Relaxed structures from a DFT study of O on N's site next to a vacancy of Si in Si2N2O (Cmc21)

They can include metastable forms and reference structures, such as a clean host or a free molecule. Learned potentials proposed many of the starting structures, and made any amorphous part.

A periodic cell (N63O33Si63, charge +1), relaxed in HSE06:
159
Lattice="-4.4433 -8.2584 -9.7141 4.4433 8.2584 -9.7141 13.33 2.7528 0" pbc="T T T"
N 1.956 -0.688 -17.757
N 6.383 2.052 -17.769
N 11.374 2.083 -17.746
O 8.871 1.133 -17.23
O 13.326 3.896 -17.245
Si 1.573 0.825 -17.018
Si 7.294 0.802 -17.018
Si 10.443 0.836 -17.008
Si 11.749 3.609 -17.027
N 2.522 -2.096 -15.344
N 1.948 0.671 -15.344
N 6.901 0.67 -15.346
N 10.834 0.717 -15.317
N 2.477 3.439 -15.325
N 6.372 3.426 -15.339
N 11.383 3.472 -15.334
O 0.038 -1.173 -14.832
O 8.895 -1.101 -14.791
O 8.866 4.338 -14.814
O 4.408 1.61 -14.736
Si 11.82 1.96 -14.704
Si 1.626 -0.847 -14.605
Si 7.307 -0.821 -14.575
Si 10.468 -0.807 -14.566
Si 2.829 1.932 -14.577
Si 5.995 1.922 -14.577
Si 7.287 4.674 -14.579
Si 10.423 4.716 -14.607
O 10.737 4.901 -13.021
N 2.515 -3.459 -12.9
N 6.4 -3.42 -12.88
N 1.99 -0.716 -12.926
N 6.95 -0.664 -12.899
N 10.872 -0.638 -12.887
N 11.541 2.044 -12.892
N 2.329 2.078 -12.917
N 6.406 2.084 -12.916
N 6.901 4.834 -12.907
N 15.258 7.58 -12.886
O 13.176 3.455 -12.625
O 0.02 -4.353 -12.38
O 8.91 1.212 -12.441
O 4.402 3.807 -12.408
O 4.448 -1.608 -12.321
O 8.901 6.613 -12.318
Si 1.595 0.75 -12.153
Si 7.319 0.852 -12.16
Si 5.992 3.578 -12.152
Si -1.548 -4.667 -12.127
Si 1.592 -4.707 -12.145
Si 2.879 -1.962 -12.126
Si 6.033 -1.912 -12.131
Si 10.417 0.797 -12.086
N 12.275 2.679 -12.099
Si 2.821 3.571 -12.138
Si 7.318 6.329 -12.132
Si 10.474 6.27 -12.147
N 1.979 -4.866 -10.477
N -1.937 -4.77 -10.458
N 6.928 -4.821 -10.459
N 2.391 -2.083 -10.475
N 6.435 -2.059 -10.47
N 1.908 0.691 -10.488
N 6.956 0.703 -10.489
N 2.49 3.432 -10.462
N 6.377 3.438 -10.481
N 10.947 5.993 -10.508
N 6.954 6.174 -10.46
N 11.319 8.849 -10.481
N 15.279 8.94 -10.453
N 10.822 0.806 -10.447
O -0.016 -6.629 -9.965
O 4.43 -3.824 -9.979
O 8.922 -1.069 -9.977
O 4.432 1.586 -9.968
O 8.926 4.272 -9.985
O -0.089 -0.941 -9.874
O 4.448 7.121 -9.949
O 13.341 7.102 -9.948
Si 1.566 -6.373 -9.725
Si -1.583 -6.306 -9.713
Si 2.846 -3.584 -9.716
Si 6.012 -3.56 -9.728
Si 1.511 -0.812 -9.692
Si 7.339 -0.802 -9.725
Si 10.489 -0.756 -9.692
Si 2.866 1.928 -9.712
Si 6.008 1.927 -9.725
Si 11.647 2.17 -9.686
Si 10.53 4.48 -9.686
Si 7.352 4.651 -9.728
Si 11.753 7.34 -9.73
Si 6.027 7.427 -9.716
Si 14.905 7.434 -9.701
Si 16.204 10.188 -9.71
N 6.378 -3.419 -8.055
N 6.945 -0.668 -8.06
N 6.388 2.069 -8.053
N 6.967 4.807 -8.055
N 11.382 7.542 -8.058
N -1.964 -6.172 -8.043
N 2.484 -3.439 -8.044
N 1.945 -0.671 -8.039
N 10.843 -0.653 -8.025
N 2.495 2.076 -8.039
N 11.377 2.089 -7.974
N 10.837 4.799 -8.009
N 15.286 7.586 -8.028
O 4.432 -1.598 -7.552
O -0.007 -4.372 -7.531
O 8.886 1.151 -7.51
O 4.453 3.905 -7.517
O 13.334 3.917 -7.497
O 8.897 6.651 -7.534
Si -1.581 -4.667 -7.282
Si 1.565 -4.693 -7.299
Si 2.864 -1.925 -7.293
Si 6.006 -1.902 -7.317
Si 1.574 0.835 -7.269
Si 7.314 0.834 -7.288
Si 10.46 0.846 -7.251
Si 2.881 3.585 -7.28
Si 6.028 3.577 -7.292
Si 7.331 6.319 -7.306
Si 10.462 6.312 -7.285
Si 11.767 3.583 -7.222
N 2.495 -2.07 -5.618
N 6.378 -2.059 -5.649
N 1.952 0.688 -5.599
N 6.925 0.674 -5.619
N 10.829 0.687 -5.581
N 6.407 3.422 -5.618
N 11.413 3.439 -5.556
N 2.497 3.453 -5.603
N 10.846 6.181 -5.606
O 0.008 -1.158 -5.057
O 8.876 -1.153 -5.104
O 4.436 1.622 -5.094
O 8.908 4.346 -5.09
Si 7.303 -0.833 -4.869
Si 6.013 1.918 -4.86
Si 7.337 4.655 -4.861
Si 1.582 -0.826 -4.845
Si 10.443 -0.821 -4.847
Si 2.867 1.938 -4.845
Si 11.765 1.919 -4.821
Si 10.474 4.68 -4.834
N 1.981 -0.667 -3.177
N 6.937 -0.73 -3.19
N 6.386 2.04 -3.186
N 2.483 2.099 -3.173
N 11.368 2.071 -3.157
O 13.331 3.886 -2.662
O 8.864 1.128 -2.632
Si 1.576 0.834 -2.421
Si 7.293 0.781 -2.426
Si 10.442 0.83 -2.408
Si 11.756 3.582 -2.416
N 1.948 0.694 -0.748

A periodic cell (N63O33Si63, net moment 1 μB), relaxed in HSE06:
159
Lattice="-4.4433 -8.2584 -9.7141 4.4433 8.2584 -9.7141 13.33 2.7528 0" pbc="T T T"
N 1.909 -0.669 -17.752
N 6.415 2.081 -17.77
N 11.374 2.081 -17.733
O 8.898 1.142 -17.175
O 13.301 3.916 -17.194
Si 1.546 0.844 -16.996
Si 7.317 0.852 -16.985
Si 10.479 0.838 -16.943
Si 11.736 3.576 -16.94
N 2.467 3.46 -15.358
N 2.467 -2.064 -15.318
N 1.929 0.682 -15.332
N 6.867 0.696 -15.327
N 10.854 0.69 -15.264
N 6.364 3.428 -15.327
N 11.357 3.429 -15.251
O 8.848 -1.118 -14.905
O -0.009 -1.105 -14.759
O 8.866 4.368 -14.784
O 4.358 1.65 -14.691
Si 10.431 -0.862 -14.611
Si 7.294 -0.796 -14.563
Si 5.95 1.935 -14.553
Si 7.286 4.667 -14.566
Si 10.437 4.703 -14.564
Si 1.565 -0.814 -14.543
Si 2.763 1.947 -14.539
Si 11.761 1.942 -14.419
O 10.732 4.932 -12.984
N 15.289 7.633 -12.963
N 2.49 -3.434 -12.896
N 6.404 -3.428 -12.895
N 10.715 -0.842 -12.939
N 1.943 -0.674 -12.874
N 6.935 -0.679 -12.891
N 2.208 2.087 -12.895
N 6.364 2.076 -12.892
N 6.886 4.823 -12.896
N 11.454 1.874 -12.731
O 8.844 1.128 -12.48
O -0.01 -4.362 -12.413
O 4.458 -1.616 -12.396
O 4.368 3.794 -12.39
O 8.888 6.635 -12.295
Si -1.58 -4.726 -12.174
Si 1.563 -4.684 -12.152
Si 10.37 0.674 -12.207
Si 7.288 0.835 -12.153
Si 2.767 3.569 -12.161
Si 2.885 -1.924 -12.139
Si 6.027 -1.924 -12.131
Si 5.962 3.573 -12.138
Si 7.304 6.319 -12.131
Si 10.468 6.301 -12.146
Si 1.408 0.765 -12.025
O 13.125 3.447 -11.759
Si 12.172 2.109 -11.081
N 10.952 0.665 -10.635
N -1.935 -4.853 -10.502
N 1.962 -4.851 -10.482
N 6.965 -4.826 -10.47
N 2.584 -2.099 -10.458
N 6.433 -2.073 -10.461
N 6.954 0.69 -10.475
N 2.456 3.435 -10.472
N 6.395 3.448 -10.475
N 10.93 6.048 -10.485
N 6.935 6.181 -10.457
N 11.33 8.882 -10.485
N 15.279 8.947 -10.476
N 2.048 0.641 -10.436
O 0.094 -1.257 -10.187
O 8.955 -1.067 -9.965
O 4.47 1.652 -9.951
O -0.01 -6.671 -9.922
O 4.481 -3.945 -9.95
O 8.91 4.332 -9.946
O 4.435 7.092 -9.947
O 13.332 7.133 -9.909
Si 10.564 -0.754 -9.806
Si 1.566 -6.354 -9.717
Si -1.587 -6.339 -9.72
Si 2.908 -3.615 -9.721
Si 6.045 -3.585 -9.703
Si 1.61 -0.873 -9.743
Si 7.373 -0.816 -9.724
Si 2.893 1.928 -9.72
Si 6.041 1.936 -9.716
Si 7.321 4.678 -9.712
Si 6.003 7.427 -9.711
Si 11.752 7.394 -9.704
Si 14.907 7.448 -9.694
Si 16.198 10.186 -9.697
N 11.273 2.998 -9.611
Si 10.45 4.655 -9.581
N 11.249 2.424 -8.344
N -1.988 -6.166 -8.054
N 10.94 -0.609 -8.125
N 2.51 2.065 -8.05
N 2.52 -3.45 -8.047
N 6.39 -3.436 -8.022
N 1.901 -0.718 -8.048
N 6.976 -0.674 -8.05
N 6.426 2.087 -8.048
N 6.958 4.838 -8.036
N 10.792 4.966 -7.953
N 11.357 7.615 -8.04
N 15.3 7.594 -8.023
O 8.925 1.191 -7.627
O 0.011 -4.383 -7.538
O 4.446 -1.583 -7.526
Si 10.511 0.905 -7.478
O 4.457 3.894 -7.533
O 13.338 3.934 -7.515
O 8.837 6.753 -7.498
Si -1.569 -4.659 -7.315
Si 1.583 -4.68 -7.294
Si 2.873 -1.935 -7.295
Si 6.026 -1.91 -7.299
Si 1.585 0.815 -7.308
Si 7.356 0.841 -7.308
Si 2.884 3.573 -7.294
Si 6.03 3.587 -7.288
Si 11.759 3.754 -7.267
Si 7.278 6.361 -7.273
Si 10.399 6.452 -7.225
N 10.89 0.759 -5.769
N 2.485 -2.088 -5.624
N 6.406 -2.063 -5.629
N 1.972 0.658 -5.639
N 6.969 0.7 -5.634
N 2.484 3.406 -5.636
N 6.397 3.441 -5.617
N 11.383 3.483 -5.629
N 10.78 6.236 -5.571
O 0.002 -1.111 -5.106
O 8.901 -1.065 -5.141
O 4.461 1.602 -5.141
O 8.876 4.367 -5.092
Si 1.583 -0.836 -4.868
Si 7.322 -0.815 -4.876
Si 10.478 -0.748 -4.94
Si 2.887 1.902 -4.88
Si 6.026 1.928 -4.874
Si 11.761 1.965 -4.891
Si 7.301 4.688 -4.852
Si 10.438 4.709 -4.844
N 1.954 -0.704 -3.194
N 6.943 -0.706 -3.194
N 2.54 2.009 -3.203
N 6.383 2.059 -3.195
N 11.354 2.093 -3.22
O 13.342 3.879 -2.69
O 8.871 1.147 -2.645
Si 1.585 0.805 -2.44
Si 7.297 0.81 -2.432
Si 10.453 0.847 -2.438
Si 11.767 3.582 -2.434
N 1.943 0.666 -0.763

A periodic cell (N63O33Si63, charge -1), relaxed in HSE06:
159
Lattice="-4.4433 -8.2584 -9.7141 4.4433 8.2584 -9.7141 13.33 2.7528 0" pbc="T T T"
N 6.415 2.075 -17.768
N 1.912 -0.667 -17.748
N 11.367 2.083 -17.732
O 8.896 1.134 -17.17
O 13.3 3.909 -17.189
Si 1.548 0.846 -16.992
Si 7.313 0.837 -16.988
Si 10.48 0.837 -16.935
Si 11.734 3.574 -16.934
N 2.464 3.466 -15.358
N 2.469 -2.066 -15.314
N 1.934 0.685 -15.33
N 6.869 0.695 -15.327
N 10.861 0.698 -15.258
N 6.363 3.428 -15.327
N 11.356 3.431 -15.247
O 8.853 -1.109 -14.895
O 8.862 4.367 -14.791
O -0.006 -1.096 -14.746
O 4.364 1.654 -14.698
Si 10.436 -0.852 -14.601
Si 7.294 -0.8 -14.565
Si 5.955 1.934 -14.553
Si 7.283 4.67 -14.568
Si 10.432 4.702 -14.563
Si 1.571 -0.812 -14.537
Si 2.769 1.957 -14.543
Si 11.764 1.951 -14.392
O 10.721 4.929 -12.985
N 15.289 7.635 -12.967
N 2.494 -3.438 -12.892
N 6.413 -3.43 -12.902
N 10.732 -0.825 -12.934
N 1.963 -0.67 -12.874
N 6.936 -0.679 -12.892
N 2.232 2.092 -12.897
N 6.369 2.075 -12.89
N 6.888 4.825 -12.897
N 11.456 1.903 -12.709
O 8.852 1.123 -12.483
O -0.006 -4.37 -12.406
O 4.463 -1.624 -12.401
O 4.375 3.804 -12.39
O 8.888 6.635 -12.288
Si -1.581 -4.716 -12.163
Si 10.389 0.692 -12.179
Si 7.3 0.833 -12.152
Si 2.773 3.575 -12.164
Si 1.567 -4.688 -12.148
Si 2.89 -1.925 -12.136
Si 6.032 -1.93 -12.138
Si 5.968 3.574 -12.136
Si 7.305 6.321 -12.127
Si 10.468 6.288 -12.126
Si 1.424 0.774 -12.031
O 13.151 3.492 -11.8
Si 12.167 2.206 -11.028
N 10.937 0.658 -10.611
N -1.941 -4.853 -10.494
N 1.966 -4.857 -10.479
N 6.961 -4.826 -10.472
N 2.599 -2.098 -10.453
N 6.424 -2.075 -10.463
N 6.959 0.689 -10.474
N 2.462 3.44 -10.473
N 6.396 3.451 -10.473
N 10.932 6.025 -10.48
N 6.917 6.183 -10.458
N 11.325 8.868 -10.481
N 15.279 8.947 -10.477
N 2.063 0.644 -10.439
O 0.12 -1.259 -10.25
O 8.943 -1.099 -9.954
O 4.478 1.656 -9.966
O -0.012 -6.671 -9.917
O 4.479 -3.956 -9.939
O 8.896 4.364 -9.949
O 4.43 7.099 -9.936
O 13.332 7.137 -9.908
Si 1.608 -0.868 -9.752
Si 10.552 -0.749 -9.792
Si 1.566 -6.364 -9.716
Si -1.59 -6.335 -9.714
Si 2.906 -3.617 -9.718
Si 6.043 -3.587 -9.703
Si 7.368 -0.821 -9.721
Si 2.903 1.931 -9.722
Si 6.047 1.938 -9.716
N 11.335 3.06 -9.666
Si 7.325 4.684 -9.709
Si 6 7.429 -9.706
Si 11.744 7.366 -9.705
Si 14.906 7.448 -9.693
Si 16.192 10.187 -9.695
Si 10.472 4.571 -9.589
N 11.314 2.363 -8.292
N 1.892 -0.711 -8.052
N 6.95 -0.676 -8.052
N 10.918 -0.603 -8.113
N -1.993 -6.162 -8.05
N 2.509 -3.451 -8.047
N 6.389 -3.439 -8.021
N 2.538 2.066 -8.049
N 6.412 2.085 -8.044
N 6.952 4.842 -8.032
N 11.357 7.6 -8.04
N 15.303 7.596 -8.021
N 10.779 4.931 -7.948
O 8.9 1.165 -7.62
O 0.004 -4.391 -7.537
O 4.434 -1.594 -7.526
Si 10.516 0.968 -7.512
O 4.46 3.91 -7.516
O 13.365 4.011 -7.497
O 8.841 6.753 -7.489
Si 1.574 -4.686 -7.294
Si -1.586 -4.64 -7.319
Si 2.857 -1.932 -7.299
Si 6.015 -1.913 -7.298
Si 1.584 0.829 -7.309
Si 7.346 0.835 -7.306
Si 2.888 3.576 -7.29
Si 6.033 3.588 -7.284
Si 11.786 3.699 -7.314
Si 7.284 6.36 -7.27
Si 10.406 6.415 -7.237
N 10.876 0.768 -5.772
N 2.48 -2.087 -5.625
N 6.398 -2.065 -5.629
N 1.981 0.657 -5.638
N 6.954 0.692 -5.63
N 2.48 3.411 -5.633
N 6.407 3.439 -5.612
N 11.414 3.485 -5.636
N 10.786 6.235 -5.574
O 0.004 -1.122 -5.09
O 8.895 -1.07 -5.132
O 4.459 1.615 -5.131
O 8.888 4.367 -5.086
Si 10.473 -0.732 -4.951
Si 1.581 -0.832 -4.867
Si 7.316 -0.819 -4.87
Si 2.882 1.908 -4.876
Si 6.028 1.928 -4.869
Si 11.757 1.966 -4.904
Si 10.463 4.698 -4.862
Si 7.314 4.687 -4.849
N 1.961 -0.699 -3.193
N 6.937 -0.714 -3.188
N 2.534 2.017 -3.198
N 6.387 2.055 -3.191
N 11.353 2.093 -3.222
O 13.344 3.875 -2.682
O 8.868 1.141 -2.638
Si 1.588 0.807 -2.436
Si 7.295 0.799 -2.427
Si 10.454 0.847 -2.441
Si 11.767 3.578 -2.439
N 1.944 0.667 -0.759

A periodic cell (N63O33Si63, charge +1), relaxed in DD-r2SCAN (31.1% exact exchange):
159
Lattice="-4.4162 -8.2106 -9.6588 4.4162 8.2106 -9.6588 13.2486 2.7369 0" pbc="T T T"
N 1.939 -0.685 -17.658
N 6.339 2.038 -17.669
N 11.311 2.069 -17.647
O 13.246 3.877 -17.155
O 8.818 1.128 -17.139
Si 1.563 0.822 -16.924
Si 7.251 0.797 -16.924
Si 10.38 0.832 -16.915
Si 11.679 3.59 -16.935
N 2.512 -2.082 -15.258
N 1.932 0.669 -15.258
N 6.864 0.669 -15.26
N 6.33 3.408 -15.253
N 11.32 3.454 -15.251
N 10.765 0.716 -15.232
N 2.468 3.422 -15.239
O 0.039 -1.166 -14.751
O 8.842 -1.095 -14.712
O 4.381 1.599 -14.657
O 8.814 4.31 -14.733
Si 11.75 1.949 -14.625
Si 1.616 -0.843 -14.524
Si 7.264 -0.816 -14.495
Si 10.405 -0.802 -14.486
Si 2.812 1.921 -14.497
Si 5.958 1.91 -14.497
Si 7.245 4.646 -14.499
Si 10.361 4.685 -14.526
N 1.971 -0.713 -12.853
O 10.669 4.867 -12.949
N 2.507 -3.441 -12.828
N 6.356 -3.401 -12.807
N 6.913 -0.661 -12.827
N 10.803 -0.632 -12.816
N 11.474 2.036 -12.824
N 2.317 2.065 -12.845
N 6.363 2.07 -12.843
N 6.864 4.805 -12.835
N 15.16 7.535 -12.814
O 13.096 3.447 -12.56
O 8.857 1.208 -12.376
O 0.022 -4.326 -12.315
O 4.42 -1.596 -12.255
O 4.375 3.786 -12.346
O 8.851 6.572 -12.253
Si 1.583 -4.679 -12.079
Si -1.537 -4.637 -12.062
Si 2.861 -1.949 -12.06
Si 5.996 -1.898 -12.064
Si 1.576 0.748 -12.089
Si 7.276 0.849 -12.093
Si 2.805 3.551 -12.072
Si 5.955 3.558 -12.086
Si 10.413 6.229 -12.08
Si 7.277 6.293 -12.066
Si 10.354 0.797 -12.021
N 12.2 2.673 -12.04
N 1.964 -4.837 -10.419
N 6.891 -4.79 -10.401
N -1.919 -4.739 -10.4
N 2.378 -2.069 -10.418
N 6.393 -2.044 -10.412
N 1.888 0.691 -10.432
N 6.919 0.702 -10.43
N 10.753 0.805 -10.39
N 2.482 3.415 -10.404
N 6.333 3.42 -10.423
N 10.881 5.956 -10.449
N 6.917 6.141 -10.402
N 11.254 8.798 -10.423
N 15.182 8.891 -10.396
O -0.016 -6.592 -9.915
O 4.404 -3.8 -9.93
O 8.869 -1.063 -9.926
O 4.405 1.574 -9.918
O 8.871 4.247 -9.934
O 4.422 7.079 -9.899
O 13.262 7.061 -9.898
O -0.091 -0.934 -9.826
Si -1.572 -6.269 -9.661
Si 1.556 -6.337 -9.673
Si 2.83 -3.563 -9.665
Si 5.975 -3.539 -9.676
Si 7.297 -0.797 -9.673
Si 2.848 1.915 -9.662
Si 5.97 1.915 -9.673
Si 7.308 4.624 -9.676
Si 11.684 7.296 -9.676
Si 5.99 7.385 -9.664
Si 16.107 10.129 -9.658
Si 1.498 -0.807 -9.64
Si 10.426 -0.751 -9.64
Si 11.575 2.156 -9.629
Si 10.465 4.451 -9.634
Si 14.815 7.391 -9.649
N -1.946 -6.137 -7.999
N 2.475 -3.421 -8
N 6.334 -3.401 -8.011
N 1.927 -0.669 -7.995
N 6.909 -0.667 -8.015
N 10.773 -0.65 -7.981
N 2.485 2.062 -7.996
N 6.343 2.055 -8.009
N 6.93 4.777 -8.01
N 10.765 4.768 -7.964
N 11.319 7.495 -8.013
N 15.189 7.54 -7.984
N 11.313 2.075 -7.927
O -0.006 -4.344 -7.495
O 4.406 -1.585 -7.515
O 8.832 1.148 -7.473
O 4.426 3.885 -7.481
O 13.253 3.897 -7.462
O 8.844 6.615 -7.497
Si 1.555 -4.665 -7.261
Si 2.847 -1.913 -7.255
Si 5.969 -1.89 -7.277
Si 5.991 3.557 -7.254
Si 7.288 6.283 -7.267
Si -1.569 -4.639 -7.243
Si 1.564 0.831 -7.232
Si 7.27 0.829 -7.249
Si 10.395 0.842 -7.212
Si 2.865 3.565 -7.242
Si 11.697 3.565 -7.182
Si 10.398 6.275 -7.246
N 2.486 -2.056 -5.588
N 6.335 -2.047 -5.617
N 1.935 0.686 -5.569
N 6.888 0.671 -5.588
N 10.758 0.686 -5.55
N 2.487 3.436 -5.573
N 6.363 3.404 -5.587
N 10.775 6.148 -5.576
N 11.351 3.422 -5.524
O 8.823 -1.148 -5.082
O 4.409 1.611 -5.071
O 8.855 4.318 -5.067
O 0.009 -1.154 -5.032
Si 1.573 -0.821 -4.82
Si 7.26 -0.83 -4.844
Si 10.379 -0.816 -4.822
Si 2.851 1.926 -4.821
Si 5.976 1.906 -4.836
Si 11.695 1.907 -4.796
Si 7.294 4.628 -4.836
Si 10.41 4.652 -4.809
N 1.969 -0.664 -3.161
N 6.902 -0.731 -3.173
N 6.342 2.025 -3.169
N 2.473 2.087 -3.157
N 11.303 2.058 -3.14
O 13.25 3.865 -2.653
O 8.81 1.123 -2.623
Si 1.567 0.831 -2.41
Si 7.248 0.775 -2.415
Si 10.377 0.826 -2.397
Si 11.686 3.563 -2.405
N 1.932 0.693 -0.746

A periodic cell (N63O33Si63, net moment 1 μB), relaxed in DD-r2SCAN (31.1% exact exchange):
159
Lattice="-4.4162 -8.2106 -9.6588 4.4162 8.2106 -9.6588 13.2486 2.7369 0" pbc="T T T"
N 6.373 2.066 -17.666
N 1.894 -0.668 -17.649
N 11.312 2.065 -17.631
O 8.846 1.136 -17.08
O 13.221 3.894 -17.1
Si 1.537 0.839 -16.9
Si 7.275 0.846 -16.888
Si 10.417 0.831 -16.848
Si 11.667 3.554 -16.844
N 2.459 3.442 -15.27
N 2.461 -2.051 -15.228
N 1.913 0.679 -15.244
N 6.83 0.692 -15.238
N 10.785 0.685 -15.178
N 6.321 3.408 -15.237
N 11.294 3.408 -15.164
O 8.794 -1.114 -14.823
O -0.007 -1.105 -14.681
O 8.814 4.339 -14.699
O 4.331 1.637 -14.607
Si 10.367 -0.86 -14.528
Si 1.556 -0.811 -14.461
Si 7.251 -0.793 -14.479
Si 2.746 1.936 -14.457
Si 5.913 1.922 -14.469
Si 7.243 4.638 -14.481
Si 10.375 4.67 -14.479
Si 11.692 1.926 -14.34
N 10.646 -0.839 -12.864
O 10.663 4.898 -12.907
N 15.192 7.588 -12.889
N 2.481 -3.417 -12.82
N 6.362 -3.41 -12.819
N 1.923 -0.673 -12.798
N 6.898 -0.678 -12.816
N 2.194 2.075 -12.82
N 6.322 2.061 -12.815
N 6.849 4.792 -12.82
N 11.39 1.858 -12.662
O 8.791 1.122 -12.414
O -0.009 -4.333 -12.346
O 4.431 -1.604 -12.328
O 4.341 3.769 -12.324
O 8.838 6.593 -12.227
Si -1.568 -4.699 -12.105
Si 1.554 -4.657 -12.082
Si 2.868 -1.912 -12.069
Si 5.99 -1.913 -12.061
Si 10.306 0.67 -12.139
Si 7.246 0.829 -12.083
Si 2.75 3.548 -12.092
Si 5.925 3.551 -12.068
Si 7.264 6.282 -12.061
Si 10.409 6.26 -12.075
Si 1.396 0.763 -11.956
O 13.042 3.428 -11.685
Si 12.099 2.093 -11.022
N 10.878 0.664 -10.573
N -1.917 -4.822 -10.441
N 1.946 -4.822 -10.421
N 6.93 -4.797 -10.409
N 2.574 -2.086 -10.396
N 6.39 -2.06 -10.399
N 2.031 0.638 -10.374
N 6.919 0.687 -10.412
N 2.447 3.415 -10.411
N 6.351 3.429 -10.412
N 10.862 6.012 -10.421
N 6.901 6.146 -10.395
N 11.266 8.83 -10.423
N 15.183 8.897 -10.415
O 0.096 -1.252 -10.137
O -0.009 -6.634 -9.868
O 4.455 -3.925 -9.897
O 8.902 -1.065 -9.91
O 4.445 1.638 -9.899
O 8.857 4.3 -9.892
O 4.41 7.047 -9.894
O 13.253 7.091 -9.857
Si -1.576 -6.303 -9.664
Si 1.556 -6.319 -9.661
Si 2.892 -3.596 -9.665
Si 1.6 -0.87 -9.685
Si 7.33 -0.814 -9.667
Si 10.5 -0.75 -9.749
Si 2.878 1.914 -9.665
Si 6.005 1.923 -9.659
Si 7.278 4.648 -9.655
Si 5.968 7.382 -9.655
Si 6.008 -3.567 -9.647
N 11.21 2.978 -9.554
Si 11.684 7.351 -9.647
Si 14.818 7.404 -9.639
Si 16.102 10.125 -9.642
Si 10.384 4.628 -9.525
N 11.189 2.403 -8.289
N 10.87 -0.606 -8.077
N -1.971 -6.132 -8.006
N 2.512 -3.433 -7.999
N 6.346 -3.42 -7.974
N 1.885 -0.717 -7.999
N 6.938 -0.675 -8.001
N 2.503 2.049 -8.002
N 6.383 2.071 -7.999
N 6.922 4.807 -7.987
N 15.204 7.546 -7.976
N 11.295 7.567 -7.991
N 10.723 4.933 -7.906
O 8.871 1.182 -7.585
O 0.013 -4.358 -7.498
O 4.42 -1.574 -7.484
O 4.432 3.873 -7.492
O 13.259 3.919 -7.474
O 8.785 6.714 -7.46
Si 10.45 0.906 -7.438
Si 1.574 -4.654 -7.251
Si -1.558 -4.63 -7.274
Si 2.857 -1.925 -7.252
Si 5.99 -1.901 -7.255
Si 1.576 0.811 -7.265
Si 7.314 0.835 -7.265
Si 2.869 3.551 -7.252
Si 5.995 3.565 -7.245
Si 11.691 3.729 -7.226
Si 7.236 6.323 -7.231
Si 10.337 6.413 -7.184
N 10.821 0.758 -5.736
N 2.476 -2.076 -5.589
N 6.364 -2.054 -5.593
N 1.957 0.654 -5.604
N 6.932 0.695 -5.599
N 2.475 3.386 -5.602
N 6.355 3.421 -5.582
N 11.323 3.465 -5.594
N 10.71 6.201 -5.537
O 0.004 -1.108 -5.076
O 8.849 -1.062 -5.115
O 4.435 1.59 -5.115
O 8.824 4.338 -5.064
Si 10.415 -0.743 -4.913
Si 2.872 1.889 -4.852
Si 11.692 1.953 -4.863
Si 1.575 -0.833 -4.839
Si 7.28 -0.814 -4.847
Si 5.99 1.915 -4.846
Si 7.26 4.659 -4.824
Si 10.376 4.68 -4.815
N 1.941 -0.702 -3.173
N 6.908 -0.707 -3.172
N 2.531 1.995 -3.183
N 6.339 2.044 -3.174
N 11.29 2.08 -3.2
O 13.263 3.858 -2.679
O 8.817 1.142 -2.632
Si 1.577 0.8 -2.426
Si 7.254 0.804 -2.418
Si 10.389 0.844 -2.424
Si 11.698 3.562 -2.42
N 1.928 0.663 -0.757
